Relaxed structures: Fm-3m ZrN(100) on Fm-3m Cu(100)

5 cells of ZrN(100) on 8 of Cu(100), with [031] along [001]; the film is strained by −1.4% and −1.4% in the plane and +0.7% along its normal. The learned potential PET-MAD placed the film on the substrate, for up to three pairs of terminations. DFT then relaxed up to 6 Å on each side of the interface, with the rest of the substrate held and the rest of the film rigid, and the same atoms of each slab alone.

The interface (56 Cu, 30 N and 30 Zr atoms), relaxed in r2SCAN+rVV10:
116
Lattice="5.0479 5.0479 0 -5.0479 5.0479 0 0 0 38.4" pbc="T T F"
Cu 0 2.523 6.875
Cu -2.524 5.047 6.875
Cu 0 5.047 6.875
Cu 2.524 5.047 6.875
Cu -2.524 7.571 6.875
Cu 0 7.571 6.875
Cu 2.524 7.571 6.875
Cu 0 10.095 6.875
Cu 1.261 1.261 8.593
Cu -1.263 3.784 8.593
Cu 1.261 3.784 8.593
Cu 3.785 3.785 8.593
Cu -1.263 6.308 8.593
Cu 1.261 6.308 8.593
Cu 3.785 6.308 8.593
Cu 1.261 8.832 8.593
Cu 0.001 0.001 10.371
Cu -2.523 2.525 10.371
Cu 0.001 2.525 10.371
Cu 2.525 2.525 10.371
Cu -2.523 5.049 10.371
Cu 0.001 5.049 10.371
Cu 2.525 5.049 10.371
Cu 0.001 7.573 10.371
Cu -1.262 1.262 12.125
Cu 1.262 1.262 12.125
Cu -3.786 3.786 12.125
Cu -1.262 3.786 12.125
Cu 1.262 3.786 12.125
Cu 3.786 3.786 12.125
Cu -1.262 6.31 12.125
Cu 1.262 6.31 12.125
Cu -0.032 2.534 13.887
Cu 2.535 2.541 13.884
Cu -2.525 5.024 13.887
Cu 5.021 5.033 13.892
Cu 0.009 5.064 13.895
Cu 2.511 5.079 13.901
Cu 0.013 7.565 13.904
Cu 2.489 7.56 13.91
Cu 1.244 1.249 15.551
Cu 1.265 3.852 15.612
Cu -1.219 6.296 15.625
Cu -1.298 3.776 15.68
Cu 3.785 3.799 15.69
Cu 3.704 6.334 15.688
Cu 1.225 8.781 15.701
Cu 1.25 6.348 15.908
Cu -0.079 0.156 17.346
Cu 0.119 2.622 17.279
Cu -2.642 4.98 17.325
Cu -2.483 7.442 17.257
Cu -0.204 5.152 17.544
Cu 2.363 4.812 17.601
Cu 0.035 7.816 17.707
Cu -2.289 2.34 17.792
Zr -2.038 7.238 19.847
Zr -0.001 3.233 19.861
Zr -3.072 4.244 19.875
Zr 4.025 5.255 19.889
Zr 1 6.241 19.905
N -2.045 2.238 20.033
N -0.026 8.25 20.047
N 0.984 1.212 20.131
N 2.027 4.234 20.082
N -1.021 5.231 20.089
N -0.023 3.224 22.234
N -3.053 4.231 22.23
N 4.015 5.244 22.233
N 0.989 6.253 22.231
N -2.039 7.262 22.235
Zr 0.989 1.208 22.302
Zr -2.042 2.221 22.29
Zr 2.002 4.231 22.298
Zr -1.031 5.24 22.296
Zr -0.027 8.266 22.293
N 0.986 1.205 24.606
N -2.043 2.214 24.606
Zr -0.023 3.224 24.606
Zr -3.052 4.233 24.606
N 1.996 4.233 24.606
N -1.033 5.243 24.606
Zr 4.015 5.243 24.606
Zr 0.986 6.253 24.606
Zr -2.043 7.262 24.606
N -0.023 8.272 24.606
Zr 0.986 1.205 26.912
Zr -2.043 2.214 26.912
N -0.023 3.224 26.912
N -3.052 4.233 26.912
Zr 1.996 4.233 26.912
Zr -1.033 5.243 26.912
N 4.015 5.243 26.912
N 0.986 6.253 26.912
N -2.043 7.262 26.912
Zr -0.023 8.272 26.912
N 0.988 1.203 29.231
N -2.041 2.213 29.231
Zr -0.024 3.223 29.198
Zr -3.053 4.233 29.198
N 1.997 4.232 29.231
N -1.031 5.242 29.231
Zr 4.014 5.242 29.198
Zr 0.985 6.252 29.198
Zr -2.043 7.261 29.198
N -0.022 8.27 29.231
Zr 0.987 1.205 31.396
Zr -2.042 2.215 31.396
Zr 1.996 4.234 31.396
Zr -1.032 5.243 31.396
Zr -0.023 8.272 31.396
N -0.02 3.224 31.61
N -3.049 4.234 31.61
N 4.018 5.243 31.61
N 0.989 6.253 31.61
N -2.04 7.262 31.61

The strained slab of Fm-3m ZrN(100) alone (30 N and 30 Zr atoms), relaxed in r2SCAN+rVV10:
60
Lattice="5.0479 5.0479 0 -5.0479 5.0479 0 0 0 25.6" pbc="T T F"
N 0.947 1.218 6.997
N -2.081 2.228 6.997
N 1.957 4.247 6.997
N -1.072 5.257 6.997
N -0.062 8.285 6.997
Zr -0.062 3.238 7.149
Zr -3.091 4.247 7.149
Zr 3.976 5.257 7.149
Zr 0.948 6.266 7.149
Zr -2.081 7.276 7.149
N -0.062 3.238 9.316
N -3.091 4.247 9.316
N 3.976 5.257 9.316
N 0.947 6.266 9.316
N -2.081 7.276 9.316
Zr 0.947 1.218 9.374
Zr -2.081 2.228 9.374
Zr 1.957 4.247 9.374
Zr -1.072 5.257 9.374
Zr -0.062 8.286 9.374
N 0.947 1.218 11.648
N -2.081 2.228 11.648
Zr -0.062 3.238 11.648
Zr -3.091 4.247 11.648
N 1.957 4.247 11.648
N -1.072 5.257 11.648
Zr 3.976 5.257 11.648
Zr 0.947 6.266 11.648
Zr -2.081 7.276 11.648
N -0.062 8.286 11.648
Zr 0.947 1.218 13.953
Zr -2.081 2.228 13.953
N -0.062 3.238 13.953
N -3.091 4.247 13.953
Zr 1.957 4.247 13.953
Zr -1.072 5.257 13.953
N 3.976 5.257 13.953
N 0.947 6.266 13.953
N -2.081 7.276 13.953
Zr -0.062 8.286 13.953
Zr -0.063 3.237 16.239
Zr -3.092 4.246 16.239
Zr 3.975 5.256 16.239
Zr 0.946 6.266 16.239
Zr -2.082 7.275 16.239
N 0.949 1.217 16.273
N -2.08 2.227 16.273
N 1.959 4.246 16.273
N -1.07 5.255 16.273
N -0.061 8.284 16.273
Zr 0.948 1.219 18.437
Zr -2.081 2.228 18.437
Zr 1.958 4.247 18.437
Zr -1.071 5.257 18.437
Zr -0.061 8.286 18.437
N -0.059 3.238 18.651
N -3.088 4.247 18.651
N 3.979 5.257 18.651
N 0.95 6.266 18.651
N -2.078 7.276 18.651
